Relaxed crystal structures

CuMnF4 (P1), relaxed in r2SCAN+U:
{"group": "P1", "cell": {"a": 6.446, "b": 7.65, "c": 4.612, "alpha": 88.38, "beta": 86.76, "gamma": 97.91}, "sites": [["Mn", "1a", 0, 0.01, 0], ["Mn", "1a", 0.5034, 0.0019, 0.0139], ["Mn", "1a", 0.1682, 0.6334, -0.0031], ["Cu", "1a", 0.3273, 0.3222, 0.5035], ["Cu", "1a", 0.8268, 0.3295, 0.5049], ["Cu", "1a", 0.6844, 0.68, 0.5151], ["F", "1a", 0.2206, 0.8777, 0.2087], ["F", "1a", 0.3701, 0.5311, 0.2648], ["F", "1a", 0.5302, 0.2128, 0.285], ["F", "1a", 0.723, 0.8845, 0.2599], ["F", "1a", 0.8874, 0.5574, 0.2815], ["F", "1a", 0.0171, 0.2147, 0.2811], ["F", "1a", 0.2852, 0.1198, 0.7691], ["F", "1a", 0.4725, 0.7708, 0.7627], ["F", "1a", 0.6363, 0.4547, 0.7172], ["F", "1a", 0.7729, 0.1225, 0.7734], ["F", "1a", 0.9671, 0.7793, 0.7758], ["F", "1a", 0.1237, 0.4219, 0.7393]]}

CuMn2F6 (P1), relaxed in r2SCAN+U:
{"group": "P1", "cell": {"a": 6.441, "b": 7.818, "c": 4.614, "alpha": 88.9, "beta": 87.25, "gamma": 98.73}, "sites": [["Mn", "1a", 0, 0.01, 0], ["Mn", "1a", 0.4996, 0.0101, 0.0203], ["Mn", "1a", 0.1643, 0.6424, -0.0074], ["Cu", "1a", 0.3216, 0.3304, 0.5097], ["Mn", "1a", 0.8231, 0.3358, 0.4969], ["Cu", "1a", 0.6766, 0.6934, 0.5144], ["F", "1a", 0.2223, 0.882, 0.2096], ["F", "1a", 0.3512, 0.5296, 0.2633], ["F", "1a", 0.5389, 0.2251, 0.2959], ["F", "1a", 0.7185, 0.895, 0.2656], ["F", "1a", 0.88, 0.5806, 0.2752], ["F", "1a", 0.0372, 0.2116, 0.2784], ["F", "1a", 0.2881, 0.1343, 0.7755], ["F", "1a", 0.4647, 0.7815, 0.7624], ["F", "1a", 0.615, 0.4762, 0.7146], ["F", "1a", 0.7701, 0.1235, 0.7916], ["F", "1a", 0.9683, 0.7856, 0.7698], ["F", "1a", 0.1022, 0.4274, 0.7359]]}

Cu2Mn3F10 (P-1), relaxed in r2SCAN+U:
{"group": "P-1", "cell": {"a": 4.486, "b": 5.08, "c": 8.318, "alpha": 104.1, "beta": 92.9, "gamma": 91.84}, "sites": [["Cu", "2i", 0.4999, 0.6165, 0.2075], ["Mn", "1a", 0, 0, 0], ["Mn", "2i", 0.0207, 0.206, 0.3968], ["F", "2i", 0.2333, 0.0758, 0.7988], ["F", "2i", 0.2409, 0.2946, 0.1988], ["F", "2i", 0.2415, 0.8686, 0.4169], ["F", "2i", 0.2564, 0.4697, 0.6142], ["F", "2i", 0.277, 0.6931, 0.0249]]}

CuMn2F6 (Cmc21), relaxed in r2SCAN+U:
{"group": "Cmc2_1", "cell": {"a": 5.187, "b": 15.394, "c": 5.175}, "sites": [["Cu", "4a", 0, 0.0831, 0], ["Mn", "4a", 0, 0.2558, 0.4537], ["Mn", "4a", 0, 0.4183, -0.0009], ["F", "8b", 0.2545, 0.017, 0.8198], ["F", "8b", 0.2506, 0.1494, 0.1879], ["F", "8b", 0.2557, 0.1804, 0.6791]]}

CuMnF4 (Pc), relaxed in r2SCAN+U:
{"group": "Pc", "cell": {"a": 4.904, "b": 5.331, "c": 5.352, "beta": 82.95}, "sites": [["Mn", "2a", 0.267, 0.7893, 0.25], ["Cu", "2a", 0.7442, 0.6922, 0.7819], ["F", "2a", 0.0441, 0.1143, 0.1232], ["F", "2a", 0.9207, 0.3937, 0.6585], ["F", "2a", 0.5306, 0.0345, 0.426], ["F", "2a", 0.4478, 0.496, -0.043]]}

NaMn2F6 (Pc), relaxed in r2SCAN+U:
{"group": "Pn", "cell": {"a": 5.408, "b": 5.588, "c": 7.811, "beta": 89.45}, "sites": [["Na", "2a", 0.99, 0.8091, 0.25], ["Mn", "2a", 0.507, 0.7449, 0.0017], ["Mn", "2a", 0.008, 0.2574, 0.0014], ["F", "2a", 0.7269, 0.037, 0.0434], ["F", "2a", 0.3062, 0.4486, 0.9482], ["F", "2a", 0.218, 0.9759, 0.961], ["F", "2a", 0.8167, 0.5465, 0.0531], ["F", "2a", 0.4041, 0.7296, 0.2451], ["F", "2a", 0.5862, 0.7802, 0.7577]]}

KMn2F6 (Ima2), relaxed in r2SCAN+U:
{"group": "Ima2", "cell": {"a": 7.43, "b": 10.158, "c": 7.827}, "sites": [["K", "4b", 0.25, 0.6415, 0.07], ["Mn", "4a", 0, 0, -0.0559], ["Mn", "4b", 0.25, 0.2513, 0.1888], ["F", "4b", 0.25, 0.9082, -0.0752], ["F", "4b", 0.25, 0.3228, -0.0626], ["F", "8c", 0.0658, 0.1324, 0.1306], ["F", "8c", 0.0706, 0.1223, 0.7396]]}

ZnMnF4 (Pnc2), relaxed in r2SCAN+U:
{"group": "Pnc2", "cell": {"a": 5.253, "b": 4.829, "c": 5.727}, "sites": [["Zn", "2a", 0, 0, 0], ["Mn", "2b", 0.5, 0, 0.3363], ["F", "4c", 0.1626, 0.2385, 0.2719], ["F", "4c", 0.3212, 0.7184, 0.5532]]}

Cu2Mn3F10 (P1), relaxed in r2SCAN+U:
{"group": "P1", "cell": {"a": 5.02, "b": 8.273, "c": 4.605, "alpha": 89.53, "beta": 89.63, "gamma": 105.01}, "sites": [["Mn", "1a", 0.5, 0, 0], ["Mn", "1a", 0.7129, 0.3946, 0.0181], ["Mn", "1a", 0.8966, 0.7889, 0.4999], ["Cu", "1a", 0.1061, 0.2038, 0.5066], ["Cu", "1a", 0.3058, 0.6031, 0.0065], ["F", "1a", 0.8242, 0.9887, 0.2642], ["F", "1a", 0.1787, 0.0128, 0.7087], ["F", "1a", 0.416, 0.1988, 0.2428], ["F", "1a", 0.7908, 0.2, 0.7699], ["F", "1a", 0.0267, 0.3819, 0.289], ["F", "1a", 0.3753, 0.4222, 0.7896], ["F", "1a", 0.2293, 0.7852, 0.2228], ["F", "1a", 0.5744, 0.8072, 0.7584], ["F", "1a", 0.6233, 0.5998, 0.2464], ["F", "1a", 0.9826, 0.6006, 0.7777]]}
